Relaxed structures from a DFT study of the aqueous cleavage of the Si-C bond of Si(OH)3-CH2OH (a cluster model of a low-k film, as made or after a plasma) by HF2⁻; 3 further explicit waters

They can include metastable forms and fragments. Learned potentials proposed many of the starting structures.

The reactants' complex (1 C, 2 F, 13 H, 7 O and 1 Si atoms, charge -1, singlet), relaxed in B3LYP-D4 in a continuum of water:
24
pbc="F F F"
O 0.604 -2.05 -1.038
Si 1.617 -1.628 0.176
O 2.571 -2.932 0.492
O 2.556 -0.35 -0.254
C 0.721 -1.25 1.787
O -0.114 -0.075 1.736
F 1.3 1.799 0.468
F -0.76 -0.169 -2.145
O -2.312 -0.222 0.094
O -0.253 2.079 -1.379
O -2.538 2.48 -0.142
H 0.094 -1.324 -1.502
H 2.868 -3.49 -0.243
H 2.182 0.546 -0.026
H 1.453 -1.162 2.612
H 0.065 -2.097 2.044
H 0.401 0.683 1.366
H -0.435 1.105 -1.747
H -1.557 -0.214 0.733
H -1.861 -0.301 -0.777
H -1.127 2.359 -0.958
H 0.435 1.986 -0.585
H -3.287 2.729 -0.705
H -2.621 1.498 -0.005

The products' complex (1 C, 2 F, 13 H, 7 O and 1 Si atoms, charge -1, singlet), relaxed in B3LYP-D4 in a continuum of water:
24
pbc="F F F"
O -2.302 0.001 0.131
Si -1.869 1.178 -0.907
O -0.897 2.302 -0.248
O -1.327 0.617 -2.324
C 0.669 0.539 2.829
O 1.355 -0.166 1.797
F -3.258 1.94 -1.207
F 1.131 0.132 -2.504
O 1.642 1.536 -0.339
O -0.416 -1.862 0.573
O 0.922 -2.308 -1.699
H 1.357 1.29 3.243
H 0.086 2.095 -0.248
H -0.333 0.432 -2.437
H -0.224 1.056 2.437
H 0.359 -0.142 3.64
H 0.738 -0.83 1.407
H 1.56 0.983 -1.16
H 1.634 0.893 0.412
H -1.644 -0.723 0.31
H 0.045 -2.107 -0.279
H -0.666 -2.696 0.998
H 0.409 -2.782 -2.37
H 1.027 -1.377 -2.054

An intermediate (1 C, 2 F, 13 H, 7 O and 1 Si atoms, charge -1, singlet), relaxed in B3LYP-D4 in a continuum of water:
24
pbc="F F F"
O 0.791 -1.632 -0.691
Si 1.267 -0.662 0.739
O 1.627 0.674 -0.231
O 2.508 -1.753 1.042
C -0.477 -0.887 1.453
O -0.863 0.062 2.468
F -1.266 -1.682 -1.87
F 1.741 0.273 2.175
O 0.402 1.809 -2.371
O -2.123 0.949 -1.651
O -2.306 1.942 0.967
H 1.517 -1.963 -1.24
H 0.879 1.345 -1.637
H 3.05 -1.511 1.806
H -1.224 -0.82 0.648
H -0.553 -1.914 1.857
H -0.039 0.429 2.833
H -0.344 -1.652 -1.347
H 0.707 1.377 -3.183
H 1.967 1.426 0.277
H -2.235 1.556 0.064
H -1.966 -0.017 -1.687
H -1.263 1.321 -1.962
H -1.796 1.33 1.542
